Relaxed structures from a DFT study of interstitial H in amorphous In-Ga-Zn oxide (In:Ga:Zn = 5:1:6)

They can include metastable forms and reference structures, such as a clean host or a free molecule. Learned potentials proposed many of the starting structures, and made any amorphous part.

A periodic cell (Ga6HIn30O90Zn36, charge -1), relaxed in r2SCAN:
163
Lattice="12.6607 0 0 0 12.6607 0 0 0 12.6607" pbc="T T T"
O 7.755 0.189 0.062
O 10.003 3.709 0.117
Zn 0.447 7.011 0.106
O 5.646 7.009 0.262
Zn 2.264 1.946 0.368
O 11.249 7.898 0.45
O 1.248 0.116 0.623
O 6.803 3.618 0.628
O 2.935 4.044 0.574
In 3.784 6.006 0.578
In 2.631 9.795 0.642
Zn 5.343 2.386 0.678
O 6.923 9.469 0.742
In 6.228 11.462 0.762
In 11.864 0.139 1.298
In 6.841 5.62 1.282
O 3.228 7.873 1.445
O 8.588 6.925 1.534
O 11.945 2.333 1.613
Zn 5.175 8.548 1.594
O 4.529 10.416 1.627
O 11.761 10.455 1.587
Zn 9.741 10.662 1.577
Zn 8.208 0.782 1.853
Ga 10.303 3.178 1.882
O 0.635 6.619 2.028
O 9.955 12.534 2.215
O 2.382 1.789 2.347
O 4.796 5.202 2.271
Zn 7.704 8.494 2.295
Zn 11.664 7.854 2.394
Zn 2.186 12.463 2.375
O 2.022 10.405 2.524
O 8.798 2.431 2.551
O 5.347 2.499 2.604
O 6.517 12.567 2.609
In 3.42 3.606 2.832
O 10.77 4.647 2.89
Zn 12.644 5.049 2.909
O 8.615 9.996 3.078
Zn 7.188 3.269 3.162
Zn 9.409 5.984 3.185
In 2.152 7.701 3.24
O 5.998 7.771 3.182
O 0.076 12.598 3.228
O 7.543 5.191 3.258
In 0.164 10.469 3.44
In 0.493 2.061 3.472
O 1.449 3.973 3.639
Zn 4.067 10.469 3.561
Zn 4.931 6.261 3.889
O 10.431 7.537 3.893
O 0.299 8.407 3.94
Zn 7.397 11.355 3.918
O 3.495 12.315 3.95
In 5.081 1.007 4.021
O 3.001 6.002 4.186
In 10.48 0.135 4.304
O 11.223 2.106 4.449
O 3.554 8.776 4.496
O 11.011 10.683 4.533
O 5.822 10.539 4.703
O 8.464 0.056 4.827
O 3.924 2.752 4.891
In 9.483 9.225 4.941
Zn 5.882 8.633 4.957
O 7 2.702 5.052
Zn 10.611 3.836 5.053
O 12.414 5.18 5.093
Zn 7.652 6.068 5.065
Ga 1.673 5.253 5.226
O 7.782 8.002 5.335
O 1.048 1.261 5.356
Zn 2.258 12.365 5.448
O 9.358 5.249 5.464
In 11.941 7.133 5.503
O 1.213 10.668 5.47
Zn 5.444 3.65 5.696
O 5.763 5.612 5.664
Ga 7.611 1.228 5.936
O 5.844 0.478 6.048
Zn 2.393 2.347 6.181
O 1.355 7.075 6.227
In 2.416 9.031 6.222
O 11.169 8.752 6.546
In 12.027 10.693 6.45
Zn 5.443 11.24 6.466
O 10.986 12.501 6.518
Zn 12.121 1.434 6.575
O 8.671 10.327 6.631
O 1.98 4.182 6.696
O 10.895 3.055 7
O 5.547 8.217 6.995
O 3.618 10.649 7.021
O 3.082 0.702 7.064
Zn 7.537 8.862 7.24
Ga 5.324 6.429 7.272
Zn 9.48 5.435 7.353
O 8.37 1.159 7.617
Zn 4.87 1.315 7.567
O 5.262 3.282 7.648
In 12.59 4.064 7.782
O 11.34 5.974 7.751
In 9.269 11.889 7.859
O 0.67 2.115 8.007
O 8.714 7.409 8.021
O 3.745 6.06 8.129
Zn 3.322 4.185 8.183
Zn 1.687 6.755 8.194
O 6.19 10.585 8.184
O 2.526 8.505 8.312
O 0.471 10.997 8.262
In 2.476 11.888 8.412
O 8.454 4.208 8.528
In 10.753 8.039 8.521
In 9.801 2.477 8.73
In 4.503 9.356 8.673
Ga 6.634 3.911 8.764
O 6.245 5.775 8.82
O 10.426 10.043 9.111
O 1.155 5.146 9.174
O 10.674 0.156 9.29
O 4.91 0.611 9.369
O 0.05 7.802 9.398
Ga 11.731 11.344 9.464
Zn 1.578 2.026 9.636
O 3.172 3.235 9.829
O 11.358 3.695 9.794
In 7.975 6.614 9.79
In 6.349 11.893 9.807
O 3.147 10.508 9.898
O 8.342 11.621 9.882
Zn 4.518 6.499 9.972
In 11.959 5.793 10.064
O 5.441 8.165 10.11
In 1.389 9.27 10.066
O 2.074 0.259 10.209
O 10.198 6.823 10.326
O 6.369 3.195 10.402
Zn 4.693 2.221 10.54
Zn 9.094 9.929 10.641
O 9.13 2.036 10.653
O 12.657 10.778 10.945
O 8.181 8.332 11.075
In 1.996 4.445 11.232
Zn 3.682 12.182 11.238
O 3.208 6.134 11.25
In 9.44 0.089 11.386
O 1.018 2.554 11.52
O 5.405 11.28 11.517
Zn 0.663 12.584 11.484
O 8.026 5.61 11.636
In 8.109 3.497 11.69
In 11.614 2.872 11.763
Zn 6.34 8.554 11.765
O 0.157 5.325 11.906
O 11.431 0.703 11.95
O 1.202 8.699 12.138
O 9.934 10.723 12.224
H 2.704 11.187 12.243
O 4.125 1.403 12.261
In 9.49 7.081 12.322
Zn 11.824 9.737 12.436

A periodic cell (Ga6HIn30O90Zn36, charge -1), relaxed in HSE06:
163
Lattice="12.6607 0 0 0 12.6607 0 0 0 12.6607" pbc="T T T"
O 7.794 0.137 0.065
O 10.019 3.634 0.107
Zn 0.457 7.032 0.103
O 5.663 6.959 0.284
Zn 2.25 1.96 0.382
O 11.241 7.903 0.423
O 1.242 0.136 0.617
O 6.801 3.632 0.607
O 2.902 4.056 0.616
In 3.796 5.984 0.598
In 2.652 9.784 0.642
Zn 5.343 2.398 0.716
O 6.911 9.438 0.723
In 6.241 11.43 0.753
In 11.871 0.152 1.31
In 6.841 5.594 1.323
O 3.234 7.851 1.447
O 8.588 6.907 1.517
Zn 5.181 8.521 1.599
O 4.537 10.389 1.622
O 11.758 10.449 1.588
Zn 9.746 10.68 1.576
O 11.952 2.305 1.667
Zn 8.214 0.765 1.847
Ga 10.314 3.156 1.877
O 0.622 6.631 2.026
O 9.975 12.536 2.237
O 4.784 5.181 2.296
Zn 7.709 8.481 2.281
O 2.396 1.785 2.365
Zn 11.664 7.877 2.363
Zn 2.172 12.458 2.372
O 8.799 2.422 2.534
O 2.016 10.399 2.503
O 5.376 2.497 2.64
O 6.503 12.552 2.583
In 3.409 3.599 2.85
O 10.777 4.628 2.875
Zn 12.655 5.043 2.891
O 8.604 9.995 3.071
Zn 7.227 3.257 3.23
Zn 9.432 5.978 3.189
In 2.147 7.704 3.229
O 5.997 7.762 3.199
O 0.116 12.589 3.215
O 7.56 5.187 3.263
In 0.167 10.481 3.431
In 0.498 2.044 3.491
Zn 4.061 10.456 3.554
O 1.44 3.954 3.655
Zn 4.899 6.266 3.903
O 10.436 7.565 3.867
O 0.307 8.43 3.907
Zn 7.381 11.362 3.908
In 5.045 0.995 4.005
O 3.489 12.302 3.954
O 2.965 6.009 4.181
In 10.454 0.135 4.321
O 11.235 2.078 4.493
O 3.528 8.773 4.493
O 11.012 10.695 4.528
O 5.816 10.544 4.71
O 8.444 0.068 4.825
O 3.934 2.758 4.892
In 9.489 9.24 4.924
Zn 10.627 3.84 5.04
Zn 5.92 8.647 4.962
O 7.07 2.775 5.132
O 12.409 5.235 5.05
Zn 7.643 6.056 5.068
Ga 1.651 5.258 5.229
O 7.813 8 5.319
O 1.052 1.25 5.365
O 9.369 5.258 5.436
In 11.971 7.187 5.437
O 1.194 10.661 5.467
Zn 2.261 12.354 5.464
Zn 5.452 3.652 5.716
O 5.753 5.634 5.676
Ga 7.604 1.239 5.943
O 5.827 0.518 6.02
Zn 2.393 2.351 6.165
O 1.346 7.101 6.215
In 2.409 9.044 6.216
In 12.02 10.701 6.441
O 11.189 8.752 6.531
Zn 5.417 11.269 6.459
O 10.972 12.492 6.524
Zn 12.105 1.438 6.571
O 8.688 10.317 6.641
O 1.949 4.179 6.691
O 10.876 3.08 7.014
O 5.592 8.234 7.013
O 3.582 10.675 6.999
O 3.068 0.713 7.089
Zn 7.593 8.81 7.219
Zn 9.528 5.423 7.318
Ga 5.333 6.451 7.289
O 8.378 1.149 7.615
Zn 4.857 1.338 7.576
O 5.253 3.309 7.662
In 12.577 4.048 7.818
O 11.368 5.951 7.786
In 9.261 11.884 7.869
O 0.632 2.11 8.028
O 8.765 7.376 8.006
O 3.754 6.084 8.132
Zn 3.256 4.236 8.214
Zn 1.647 6.788 8.185
O 6.131 10.651 8.191
O 0.454 11.007 8.246
O 2.538 8.524 8.294
In 2.447 11.892 8.414
O 8.44 4.242 8.523
In 10.795 8.02 8.502
In 9.754 2.509 8.714
In 4.494 9.389 8.662
Ga 6.613 3.946 8.772
O 6.262 5.814 8.833
O 10.425 9.991 9.119
O 1.165 5.143 9.167
O 10.658 0.094 9.312
O 4.942 0.661 9.378
O 0.091 7.803 9.379
Ga 11.72 11.292 9.46
Zn 1.582 2.031 9.642
O 3.155 3.25 9.843
O 11.336 3.703 9.79
In 8.073 6.532 9.757
In 6.334 11.915 9.816
O 3.13 10.528 9.88
O 8.317 11.597 9.875
Zn 4.495 6.529 9.975
In 11.977 5.793 10.064
In 1.417 9.265 10.075
O 2.06 0.262 10.207
O 5.328 8.223 10.152
O 10.245 6.847 10.329
O 6.385 3.216 10.403
Zn 4.698 2.255 10.545
O 9.137 2.025 10.637
Zn 9.071 9.899 10.629
O 0.001 10.751 10.935
O 8.169 8.277 11.033
Zn 3.671 12.222 11.249
In 1.988 4.441 11.259
O 3.239 6.081 11.28
In 9.441 0.063 11.359
O 0.988 2.572 11.522
O 5.395 11.356 11.531
Zn 0.662 12.55 11.489
O 8.108 5.573 11.6
In 11.58 2.817 11.703
In 8.117 3.478 11.693
Zn 6.348 8.477 11.754
O 0.178 5.36 11.889
O 11.416 0.678 11.963
O 1.255 8.693 12.124
O 9.921 10.698 12.209
O 4.12 1.453 12.27
In 9.485 7.081 12.309
H 2.689 11.181 12.251
Zn 11.791 9.748 12.427

A periodic cell (Ga6HIn30O90Zn36, charge -1), relaxed in r2SCAN:
163
Lattice="12.6607 0 0 0 12.6607 0 0 0 12.6607" pbc="T T T"
O 7.481 0.592 0.119
Zn 2.525 2.181 0.173
O 10.079 3.873 0.165
Zn 0.401 6.99 0.156
O 2.206 11.919 0.162
O 5.7 6.965 0.324
O 2.93 4.115 0.534
Zn 5.904 1.989 0.563
O 6.95 3.639 0.602
In 3.825 6.03 0.614
O 11.212 7.945 0.551
In 2.718 9.793 0.606
In 6.159 11.483 0.689
O 6.882 9.509 0.852
In 11.643 0.118 1.341
In 6.872 5.595 1.325
O 3.304 7.832 1.53
O 11.886 2.285 1.601
O 8.634 6.896 1.567
Zn 5.156 8.611 1.643
Zn 9.645 10.63 1.628
O 11.679 10.56 1.58
O 4.491 10.575 1.669
Ga 10.295 3.236 1.895
Zn 8.161 0.786 1.982
O 2.357 1.733 2.048
O 0.597 6.651 2.085
Zn 2.414 12.408 2.123
O 4.803 5.135 2.318
Zn 7.702 8.441 2.331
O 9.851 12.502 2.35
O 5.442 2.344 2.455
Zn 11.636 7.813 2.497
O 2.005 10.094 2.546
O 8.844 2.441 2.627
In 3.552 3.431 2.641
O 6.56 12.454 2.64
O 0.44 12.573 2.821
Zn 0.004 5.082 2.986
Zn 7.176 3.26 3.134
O 10.815 4.586 3.054
O 5.994 7.764 3.201
In 2.119 7.873 3.223
O 8.642 9.921 3.158
In 0.544 2.003 3.339
O 7.58 5.155 3.279
Zn 9.428 5.96 3.271
In 0.185 10.521 3.402
O 1.531 3.916 3.488
Zn 4.162 10.519 3.599
O 3.532 12.361 3.837
Zn 4.846 6.284 3.872
In 5.195 0.993 4.044
O 10.471 7.462 4.023
O 0.26 8.461 4.038
Zn 7.399 11.263 3.97
O 2.937 6.221 4.287
O 11.259 1.994 4.426
In 10.34 0.125 4.454
O 3.651 8.846 4.501
O 11.055 10.755 4.531
O 3.914 2.714 4.768
O 5.831 10.541 4.83
O 8.357 0.044 4.884
O 6.872 2.588 4.986
Ga 1.861 4.999 5.035
Zn 5.876 8.612 4.972
In 9.539 9.189 4.996
Zn 10.451 3.676 5.058
Zn 7.607 5.998 5.098
O 1.081 1.298 5.244
O 0.009 5.245 5.217
O 7.811 7.943 5.321
Zn 2.311 12.45 5.327
O 1.221 10.817 5.427
O 9.28 5.126 5.535
O 5.688 5.603 5.605
Zn 5.367 3.644 5.675
In 12.066 7.184 5.652
Ga 7.557 1.227 6.019
O 5.825 0.441 6.131
In 2.438 9.191 6.115
Zn 2.383 2.299 6.28
Zn 12.166 1.453 6.493
In 12.059 10.726 6.47
O 2.187 4.201 6.641
O 1.309 7.574 6.564
O 11.125 8.828 6.591
O 8.604 10.337 6.637
Zn 5.539 11.214 6.613
O 10.988 12.515 6.594
O 11.004 3.058 6.937
O 3.113 0.618 7.023
O 5.609 8.242 7.009
Zn 7.614 8.751 7.18
O 3.593 10.529 7.194
Ga 5.367 6.428 7.258
Zn 9.457 5.478 7.424
O 8.433 1.176 7.623
O 5.32 3.209 7.626
In 0.022 4.199 7.578
Zn 4.892 1.243 7.67
O 11.363 6.044 7.7
O 0.799 2.228 7.853
In 9.167 11.857 7.968
O 8.773 7.443 8.096
Zn 3.457 4.202 8.195
O 3.826 6.066 8.158
Zn 1.698 6.901 8.318
O 0.477 10.995 8.305
O 6.566 5.684 8.434
O 6.148 10.736 8.405
O 8.629 4.034 8.482
In 2.471 11.921 8.463
Ga 6.799 3.861 8.646
In 10.755 8.135 8.611
In 9.975 2.416 8.722
In 4.635 9.354 8.72
O 1.154 5.201 9.116
O 2.853 8.298 9.096
O 10.347 10.154 9.175
O 10.657 0.217 9.343
O 0.073 7.889 9.421
O 4.859 0.621 9.484
Ga 11.728 11.399 9.495
Zn 1.486 2.137 9.602
O 3.171 3.28 9.842
O 11.495 3.665 9.76
In 7.686 6.865 9.803
O 5.745 7.931 9.94
In 11.936 5.794 10.009
Zn 4.113 6.878 9.996
O 8.224 11.772 9.966
O 1.857 0.346 10.149
O 3.242 10.748 10.082
In 1.414 9.296 10.239
O 6.498 3.22 10.324
In 6.143 11.797 10.279
O 10.268 6.925 10.369
Zn 4.788 2.35 10.489
Zn 9.001 10.076 10.739
O 9.396 2.168 10.787
O 12.591 10.769 10.996
In 1.961 4.528 11.182
O 8.165 8.456 11.195
H 4.062 9.832 11.173
Zn 3.49 12.464 11.277
In 9.359 0.213 11.416
O 3.054 6.25 11.368
O 1.05 2.585 11.548
O 8.026 5.715 11.533
In 8.199 3.646 11.618
Zn 0.709 12.509 11.638
In 11.616 2.904 11.769
Zn 6.223 8.523 11.841
O 0.117 5.352 11.88
O 4.246 9.204 11.901
O 11.577 0.671 12.007
O 4.276 1.447 12.194
In 9.482 7.112 12.31
O 1.125 8.76 12.28
O 9.708 10.985 12.341
Zn 11.935 9.692 12.541

A periodic cell (Ga6HIn30O90Zn36, charge -1), relaxed in HSE06:
163
Lattice="12.6607 0 0 0 12.6607 0 0 0 12.6607" pbc="T T T"
O 7.476 0.588 0.115
O 10.099 3.812 0.14
Zn 2.531 2.203 0.189
Zn 0.387 7.007 0.168
O 2.219 11.913 0.159
O 5.713 6.94 0.336
Zn 5.912 2.004 0.579
O 6.945 3.671 0.575
O 2.912 4.131 0.567
In 3.837 6.021 0.626
O 11.194 7.962 0.551
In 2.728 9.795 0.612
In 6.149 11.47 0.676
O 6.871 9.507 0.851
In 11.639 0.13 1.35
In 6.858 5.585 1.368
O 8.624 6.88 1.545
O 3.303 7.82 1.529
O 11.891 2.264 1.634
Zn 5.153 8.603 1.648
Zn 9.656 10.644 1.628
O 11.685 10.581 1.57
O 4.494 10.568 1.67
Ga 10.305 3.22 1.883
Zn 8.16 0.772 1.974
O 2.364 1.737 2.061
O 0.587 6.665 2.086
Zn 2.414 12.412 2.122
O 4.793 5.129 2.336
Zn 7.703 8.434 2.318
O 9.859 12.506 2.36
O 5.45 2.357 2.475
Zn 11.635 7.826 2.492
O 1.993 10.091 2.531
O 8.837 2.439 2.589
O 6.543 12.453 2.626
In 3.545 3.43 2.662
O 0.444 12.574 2.814
O 10.811 4.579 3.026
Zn 0.005 5.091 2.992
Zn 7.202 3.252 3.175
O 5.992 7.758 3.208
In 2.112 7.874 3.21
O 8.641 9.916 3.152
In 0.545 1.995 3.348
O 7.592 5.154 3.291
Zn 9.444 5.957 3.266
In 0.187 10.534 3.391
O 1.528 3.9 3.506
Zn 4.171 10.522 3.6
O 3.539 12.364 3.845
Zn 4.819 6.289 3.883
In 5.184 1.001 4.042
O 10.468 7.483 4.012
O 0.265 8.484 4.023
Zn 7.389 11.265 3.951
O 2.909 6.226 4.291
O 11.255 1.98 4.442
In 10.333 0.121 4.462
O 3.634 8.847 4.484
O 11.059 10.759 4.524
O 3.916 2.712 4.776
O 5.833 10.537 4.836
O 8.354 0.041 4.873
O 6.879 2.583 5.011
Ga 1.831 5.006 5.04
Zn 5.907 8.615 4.974
In 9.542 9.197 4.986
Zn 10.479 3.69 5.064
O 12.651 5.31 5.128
Zn 7.613 5.993 5.106
O 1.076 1.293 5.245
O 7.832 7.943 5.321
Zn 2.31 12.452 5.331
O 1.209 10.821 5.42
O 9.297 5.136 5.533
O 5.689 5.605 5.605
In 12.082 7.217 5.625
Zn 5.37 3.638 5.69
Ga 7.547 1.202 6.019
O 5.81 0.441 6.128
In 2.426 9.201 6.081
Zn 2.361 2.297 6.288
Zn 12.162 1.445 6.494
In 12.056 10.723 6.457
O 2.125 4.199 6.647
O 1.305 7.6 6.556
O 11.132 8.825 6.585
O 8.625 10.329 6.646
Zn 5.511 11.212 6.614
O 10.986 12.5 6.589
O 3.098 0.607 7.043
O 11.013 3.051 6.954
O 5.628 8.241 7.011
Zn 7.645 8.731 7.176
O 3.566 10.506 7.195
Ga 5.373 6.431 7.252
Zn 9.482 5.467 7.426
O 8.441 1.145 7.609
O 5.309 3.212 7.637
Zn 4.879 1.243 7.68
In 0.001 4.153 7.686
O 11.384 6.021 7.733
O 0.796 2.206 7.88
In 9.176 11.845 7.972
O 3.832 6.07 8.136
O 8.794 7.433 8.119
Zn 3.418 4.225 8.2
Zn 1.672 6.926 8.313
O 0.461 11.02 8.283
O 8.612 4.006 8.433
O 6.57 5.691 8.429
O 6.101 10.744 8.418
In 2.453 11.902 8.466
Ga 6.789 3.871 8.646
In 10.774 8.136 8.608
In 9.942 2.405 8.707
In 4.622 9.343 8.715
O 1.16 5.212 9.139
O 2.864 8.28 9.122
O 10.349 10.143 9.172
O 10.648 0.201 9.343
O 0.096 7.914 9.396
O 4.877 0.631 9.5
Ga 11.724 11.387 9.487
Zn 1.53 2.127 9.619
O 11.481 3.678 9.75
In 7.668 6.88 9.794
O 3.17 3.296 9.852
O 5.742 7.931 9.937
In 11.945 5.816 10.022
Zn 4.114 6.862 9.981
O 8.213 11.765 9.955
O 3.223 10.731 10.069
O 1.869 0.334 10.153
O 6.508 3.237 10.323
In 1.433 9.288 10.251
In 6.14 11.797 10.277
O 10.337 6.995 10.398
Zn 4.797 2.363 10.494
Zn 9.001 10.075 10.74
O 9.38 2.157 10.764
O 12.597 10.759 10.978
In 1.959 4.536 11.202
O 8.159 8.452 11.19
H 4.061 9.837 11.178
Zn 3.498 12.474 11.281
In 9.337 0.212 11.401
O 3.11 6.204 11.377
O 8.1 5.706 11.459
O 1.044 2.604 11.55
In 8.205 3.649 11.613
Zn 0.716 12.485 11.633
In 11.61 2.867 11.727
Zn 6.215 8.51 11.846
O 0.135 5.384 11.869
O 4.242 9.215 11.906
O 11.585 0.666 12.017
O 4.279 1.473 12.201
In 9.473 7.126 12.298
O 1.138 8.77 12.279
O 9.69 11.008 12.335
Zn 11.951 9.694 12.542

A periodic cell (Ga6In30O90Zn36), relaxed in r2SCAN:
162
Lattice="12.6607 0 0 0 12.6607 0 0 0 12.6607" pbc="T T T"
Zn 2.501 2.176 0.14
Zn 0.435 6.999 0.115
O 10.04 3.838 0.15
O 2.144 11.903 0.221
O 5.68 7.08 0.285
Zn 5.883 1.882 0.492
O 2.935 4.126 0.484
O 11.254 7.942 0.531
O 6.893 3.607 0.605
In 3.836 6.044 0.572
In 2.631 9.838 0.654
In 6.194 11.428 0.777
O 6.976 9.499 0.979
In 6.901 5.643 1.189
In 11.649 0.116 1.349
O 3.277 7.879 1.449
O 11.88 2.295 1.6
O 8.668 6.904 1.567
Zn 5.187 8.561 1.647
O 4.458 10.472 1.592
Zn 9.633 10.636 1.647
O 11.688 10.559 1.587
Ga 10.274 3.219 1.888
O 2.294 1.766 2.025
O 0.636 6.639 2.038
Zn 2.374 12.472 2.15
O 4.808 5.136 2.261
O 5.378 2.272 2.375
Zn 7.729 8.395 2.441
O 9.88 12.497 2.385
Zn 11.649 7.779 2.483
Zn 8.177 0.749 2.603
O 8.778 2.505 2.591
In 3.537 3.436 2.587
O 2.029 10.08 2.617
O 6.56 12.4 2.68
Zn 0.02 5.033 2.814
O 0.414 12.565 2.862
Zn 7.047 3.314 2.97
O 10.839 4.575 3.029
O 7.533 5.183 3.21
O 5.975 7.761 3.235
In 2.147 7.86 3.234
O 8.671 9.921 3.209
Zn 9.42 5.916 3.261
In 0.512 2.006 3.368
In 0.196 10.493 3.422
O 1.492 3.921 3.464
Zn 4.097 10.484 3.581
O 3.517 12.348 3.814
Zn 4.88 6.231 3.852
O 10.481 7.414 4.015
O 0.253 8.415 3.997
In 5.153 1.01 4.052
Zn 7.389 11.168 4.082
O 2.952 6.18 4.234
O 11.222 1.975 4.416
In 10.433 0.053 4.512
O 3.645 8.819 4.546
O 11.095 10.7 4.567
O 8.378 0.131 4.73
O 3.901 2.728 4.714
O 5.772 10.531 4.849
O 6.818 2.549 4.882
Ga 1.867 4.979 5.009
Zn 5.817 8.593 5.015
In 9.557 9.132 5.013
Zn 10.41 3.638 5.067
Zn 7.588 5.999 5.051
O 1.056 1.266 5.258
O 7.804 7.934 5.318
Zn 2.301 12.419 5.335
O 0.032 5.192 5.362
O 9.244 5.096 5.51
O 1.279 10.751 5.462
Zn 5.36 3.646 5.644
O 5.693 5.602 5.625
In 12.087 7.167 5.627
Ga 7.55 1.238 5.968
O 5.845 0.417 6.123
Zn 2.363 2.282 6.279
In 2.554 9.167 6.256
In 12.124 10.636 6.492
Zn 12.166 1.434 6.559
O 2.249 4.178 6.6
O 1.306 7.598 6.565
O 11.112 8.782 6.592
O 8.573 10.37 6.565
O 11.042 12.447 6.621
Zn 5.539 11.176 6.665
O 10.986 3.039 6.941
O 3.11 0.618 7.016
O 5.6 8.281 7.048
Zn 7.572 8.787 7.183
Ga 5.352 6.477 7.26
O 3.642 10.563 7.317
Zn 9.394 5.499 7.402
In 0.023 4.239 7.473
O 8.466 1.149 7.552
Zn 4.891 1.238 7.642
O 5.317 3.201 7.596
O 11.292 6.036 7.718
O 0.792 2.269 7.84
In 9.219 11.84 7.921
O 3.785 6.067 8.107
O 8.697 7.46 8.13
Zn 3.475 4.189 8.156
Zn 1.691 6.894 8.312
O 0.519 10.938 8.33
O 8.556 4.056 8.454
O 6.449 5.719 8.548
O 6.192 10.797 8.451
In 2.483 11.947 8.505
In 10.716 8.085 8.61
In 9.934 2.464 8.717
Ga 6.734 3.89 8.668
O 2.862 8.328 9.04
O 1.116 5.189 9.077
In 4.635 9.559 9.06
O 10.375 10.135 9.129
O 10.722 0.218 9.341
O 0.038 7.863 9.43
O 4.823 0.606 9.471
Ga 11.754 11.374 9.471
Zn 1.457 2.159 9.594
O 3.156 3.301 9.816
O 11.431 3.64 9.806
Zn 4.099 6.864 9.903
In 7.619 6.894 9.865
O 8.349 11.744 9.923
In 11.9 5.747 9.981
O 5.673 7.997 10.105
O 1.848 0.373 10.155
In 1.373 9.296 10.18
O 3.088 10.697 10.191
In 6.362 12.107 10.222
O 6.435 3.202 10.327
O 10.225 6.863 10.37
Zn 4.713 2.332 10.502
O 9.265 2.121 10.731
Zn 9.073 10.065 10.727
O 12.556 10.769 11.012
In 1.968 4.558 11.145
O 8.22 8.471 11.209
In 9.534 0.195 11.316
O 3.048 6.303 11.334
Zn 3.501 12.318 11.336
O 1.051 2.616 11.529
O 5.509 10.703 11.512
In 8.148 3.615 11.62
O 7.966 5.713 11.613
Zn 0.706 12.506 11.614
In 11.658 2.961 11.815
O 0.108 5.345 11.864
Zn 6.342 8.789 11.852
O 11.6 0.703 12.022
O 4.182 1.362 12.156
O 1.18 8.774 12.247
O 7.007 0.406 12.317
In 9.51 7.102 12.317
O 9.704 11.016 12.352
Zn 11.929 9.697 12.544
